Relaxed structures: TiN(001) on ZrSiO4(100) (zircon structure)

The metal film is strained to fit the substrate, and the learned potential PET-MAD placed it. DFT then relaxed the substrate's upper half and the film's two nearest planes, with the rest of the film rigid.

The substrate's slab alone (48 O, 12 Si and 12 Zr atoms), relaxed in r2SCAN+rVV10:
72
Lattice="5.9825 6.6074 0 -5.9825 6.6074 0 0 0 28.6256" pbc="T T F"
O -2.5 4.954 5.5
O 3.483 4.954 5.5
O -3.484 8.258 5.501
O 2.499 8.258 5.501
O -1.14 2.841 6.546
O 1.14 3.763 6.546
O -4.841 6.144 6.547
O 1.141 6.144 6.547
O -1.139 7.068 6.547
O 4.843 7.068 6.547
O -1.14 9.449 6.546
O 1.14 10.371 6.546
Si -3.704 4.953 6.563
Si 2.278 4.953 6.563
Si -2.278 8.258 6.563
Si 3.704 8.258 6.563
Zr 0.819 1.65 6.723
Zr -0.82 4.954 6.722
Zr 0.819 8.258 6.723
Zr -0.82 11.561 6.722
O -2.721 4.954 7.909
O 3.261 4.954 7.909
O -3.259 8.259 7.91
O 2.723 8.258 7.91
O 0.336 1.653 8.768
O -0.337 4.955 8.768
O 0.336 8.26 8.768
O -0.337 11.562 8.768
Si -0.748 1.652 9.986
O -1.819 2.87 9.986
O 1.818 3.737 9.986
Zr -2.243 4.955 9.986
Si 0.748 4.956 9.986
Zr 3.739 4.955 9.986
O -4.164 6.174 9.986
O 1.818 6.174 9.986
O -1.819 7.041 9.986
O 4.164 7.041 9.986
Zr -3.739 8.259 9.986
Si -0.748 8.259 9.986
Zr 2.243 8.259 9.986
O -1.819 9.478 9.986
O 1.818 10.345 9.986
Si 0.748 11.563 9.986
O 0.337 1.652 11.204
O -0.338 4.956 11.204
O 0.337 8.259 11.204
O -0.338 11.563 11.204
O -2.723 4.956 12.06
O 3.259 4.956 12.06
O -3.259 8.259 12.06
O 2.724 8.259 12.06
Zr 0.819 1.65 13.249
Zr -0.818 4.953 13.25
Zr 0.819 8.257 13.249
Zr -0.818 11.56 13.25
O -1.14 2.841 13.423
O 1.139 3.764 13.422
Si -3.704 4.953 13.407
Si 2.279 4.953 13.407
O -4.841 6.144 13.424
O 1.141 6.144 13.424
O -1.14 7.067 13.425
O 4.842 7.067 13.425
Si -2.278 8.258 13.406
Si 3.704 8.258 13.406
O -1.14 9.448 13.423
O 1.139 10.371 13.422
O -2.498 4.951 14.47
O 3.484 4.95 14.47
O -3.484 8.257 14.469
O 2.499 8.257 14.469

The strained film alone (36 N and 36 Ti atoms), relaxed in r2SCAN+rVV10:
72
Lattice="5.9825 6.6074 0 -5.9825 6.6074 0 0 0 28.6256" pbc="T T F"
N -0.202 0.513 16.663
N -2.196 2.715 16.663
N 1.792 2.715 16.663
N -4.19 4.917 16.663
N -0.202 4.917 16.663
N 3.786 4.917 16.663
N -2.196 7.12 16.663
N 1.792 7.12 16.663
N -0.202 9.322 16.663
Ti -0.202 2.716 16.827
Ti -2.196 4.918 16.827
Ti 1.792 4.918 16.827
Ti -4.19 7.121 16.827
Ti -0.202 7.121 16.827
Ti 3.786 7.121 16.827
Ti -2.196 9.323 16.827
Ti 1.792 9.323 16.827
Ti -0.202 11.525 16.827
Ti -0.202 0.514 18.837
Ti -2.196 2.716 18.837
N -0.202 2.716 18.836
Ti 1.792 2.716 18.837
Ti -4.19 4.918 18.837
N -2.196 4.918 18.836
Ti -0.202 4.918 18.837
N 1.792 4.918 18.836
Ti 3.786 4.918 18.837
N -4.19 7.121 18.836
Ti -2.196 7.121 18.837
N -0.202 7.121 18.836
Ti 1.792 7.121 18.837
N 3.786 7.121 18.836
N -2.196 9.323 18.836
Ti -0.202 9.323 18.837
N 1.792 9.323 18.836
N -0.202 11.525 18.836
N -0.202 0.511 20.975
N -2.196 2.714 20.975
Ti -0.202 2.714 20.975
N 1.792 2.714 20.975
N -4.191 4.916 20.975
Ti -2.196 4.916 20.975
N -0.202 4.916 20.975
Ti 1.792 4.916 20.975
N 3.786 4.916 20.975
Ti -4.191 7.119 20.975
N -2.196 7.119 20.975
Ti -0.202 7.119 20.975
N 1.792 7.119 20.975
Ti 3.786 7.119 20.975
Ti -2.196 9.321 20.975
N -0.202 9.321 20.975
Ti 1.792 9.321 20.975
Ti -0.202 11.524 20.975
Ti -0.202 0.511 23.087
Ti -2.196 2.714 23.087
N -0.202 2.714 23.087
Ti 1.792 2.714 23.087
Ti -4.191 4.916 23.087
N -2.196 4.916 23.087
Ti -0.202 4.916 23.087
N 1.792 4.916 23.087
Ti 3.786 4.916 23.087
N -4.191 7.119 23.087
Ti -2.196 7.119 23.087
N -0.202 7.119 23.087
Ti 1.792 7.119 23.087
N 3.786 7.119 23.087
N -2.196 9.321 23.087
Ti -0.202 9.321 23.087
N 1.792 9.321 23.087
N -0.202 11.524 23.087
